Relaxed structures: Hf4IrAu

The amount of In in Hf4IrAu was varied, by putting it in place of one Au atom in cells of 54 and 24 atoms. In each cell the atoms and the lattice relaxed.

Hf4IrAu (P4/mmm), relaxed in optB88-vdW (VASP):
{"group": "P4/mmm", "cell": {"a": 3.259, "c": 11.095}, "sites": [["Au", "1d", 0.5, 0.5, 0.5], ["Hf", "2g", 0, 0, 0.3309], ["Hf", "2h", 0.5, 0.5, 0.149], ["Ir", "1a", 0, 0, 0]]}

Hf4IrAu (P4/mmm), relaxed in HSE06 (our DFT code):
{"group": "P4/mmm", "cell": {"a": 3.231, "c": 11.297}, "sites": [["Au", "1d", 0.5, 0.5, 0.5], ["Hf", "2g", 0, 0, 0.3314], ["Hf", "2h", 0.5, 0.5, 0.1495], ["Ir", "1a", 0, 0, 0]]}

Hf4IrAu (P4/mmm), relaxed in HSE12 (our DFT code):
{"group": "P4/mmm", "cell": {"a": 3.224, "c": 11.35}, "sites": [["Au", "1d", 0.5, 0.5, 0.5], ["Hf", "2g", 0, 0, 0.3312], ["Hf", "2h", 0.5, 0.5, 0.1497], ["Ir", "1a", 0, 0, 0]]}

In substituting for Au in Hf4IrAu (P4/mmm), 11.1% In, relaxed in r2SCAN (our DFT code):
{"group": "P4/mmm", "cell": {"a": 9.752, "c": 11.144}, "sites": [["Au", "4k", 0.3327, 0.3327, 0.5], ["Au", "4m", 0, 0.3282, 0.5], ["Hf", "2g", 0, 0, 0.1497], ["Hf", "2h", 0.5, 0.5, 0.332], ["Hf", "8r", 0.1694, 0.1694, 0.3287], ["Hf", "8r", 0.3338, 0.3338, 0.148], ["Hf", "8s", 0, 0.3341, 0.148], ["Hf", "8t", 0.1667, 0.5, 0.3316], ["In", "1b", 0, 0, 0.5], ["Ir", "1c", 0.5, 0.5, 0], ["Ir", "4j", 0.1662, 0.1662, 0], ["Ir", "4n", 0.1669, 0.5, 0]]}

In substituting for Au in Hf4IrAu (P4/mmm), 11.1% In, relaxed in PBEsol (our DFT code):
{"group": "P4/mmm", "cell": {"a": 9.708, "c": 10.999}, "sites": [["Au", "4k", 0.3327, 0.3327, 0.5], ["Au", "4m", 0, 0.3295, 0.5], ["Hf", "2g", 0, 0, 0.1498], ["Hf", "2h", 0.5, 0.5, 0.3324], ["Hf", "8r", 0.1694, 0.1694, 0.3289], ["Hf", "8r", 0.3338, 0.3338, 0.148], ["Hf", "8s", 0, 0.3341, 0.1481], ["Hf", "8t", 0.1668, 0.5, 0.3317], ["In", "1b", 0, 0, 0.5], ["Ir", "1c", 0.5, 0.5, 0], ["Ir", "4j", 0.166, 0.166, 0], ["Ir", "4n", 0.1671, 0.5, 0]]}

In substituting for Au in Hf4IrAu (P4/mmm), 25% In, relaxed in r2SCAN (our DFT code):
{"group": "I4/mmm", "cell": {"a": 6.512, "c": 22.353}, "sites": [["Au", "2a", 0, 0, 0], ["Au", "4c", 0, 0.5, 0], ["Hf", "4e", 0, 0, 0.1778], ["Hf", "4e", 0, 0, 0.3252], ["Hf", "8g", 0, 0.5, 0.1763], ["Hf", "16m", 0.2465, 0.2465, 0.0857], ["In", "2b", 0, 0, 0.5], ["Ir", "8f", 0.25, 0.25, 0.25]]}

In substituting for Au in Hf4IrAu (P4/mmm), 25% In, relaxed in PBEsol (our DFT code):
{"group": "I4/mmm", "cell": {"a": 6.485, "c": 22.046}, "sites": [["Au", "2a", 0, 0, 0], ["Au", "4c", 0, 0.5, 0], ["Hf", "4e", 0, 0, 0.1779], ["Hf", "4e", 0, 0, 0.3254], ["Hf", "8g", 0, 0.5, 0.1763], ["Hf", "16m", 0.2461, 0.2461, 0.0856], ["In", "2b", 0, 0, 0.5], ["Ir", "8f", 0.25, 0.25, 0.25]]}

In substituting for Au in Hf4IrAu (P4/mmm), 25% In, relaxed in optB88-vdW (VASP):
{"group": "I4/mmm", "cell": {"a": 6.547, "c": 22.238}, "sites": [["Au", "2a", 0, 0, 0], ["Au", "4c", 0, 0.5, 0], ["Hf", "4e", 0, 0, 0.1779], ["Hf", "4e", 0, 0, 0.3254], ["Hf", "8g", 0, 0.5, 0.1763], ["Hf", "16m", 0.2461, 0.2461, 0.086], ["In", "2b", 0, 0, 0.5], ["Ir", "8f", 0.25, 0.25, 0.25]]}

In substituting for Au in Hf4IrAu (P4/mmm), 25% In, relaxed in HSE06 (our DFT code):
{"group": "I4/mmm", "cell": {"a": 6.448, "c": 22.937}, "sites": [["Au", "2a", 0, 0, 0], ["Au", "4c", 0, 0.5, 0], ["Hf", "4e", 0, 0, 0.1768], ["Hf", "4e", 0, 0, 0.3253], ["Hf", "8g", 0, 0.5, 0.1757], ["Hf", "16m", 0.2471, 0.2471, 0.0859], ["In", "2b", 0, 0, 0.5], ["Ir", "8f", 0.25, 0.25, 0.25]]}

In substituting for Au in Hf4IrAu (P4/mmm), 25% In, relaxed in HSE12 (our DFT code):
{"group": "I4/mmm", "cell": {"a": 6.44, "c": 22.99}, "sites": [["Au", "2a", 0, 0, 0], ["Au", "4c", 0, 0.5, 0], ["Hf", "4e", 0, 0, 0.1767], ["Hf", "4e", 0, 0, 0.3252], ["Hf", "8g", 0, 0.5, 0.1757], ["Hf", "16m", 0.2472, 0.2472, 0.086], ["In", "2b", 0, 0, 0.5], ["Ir", "8f", 0.25, 0.25, 0.25]]}
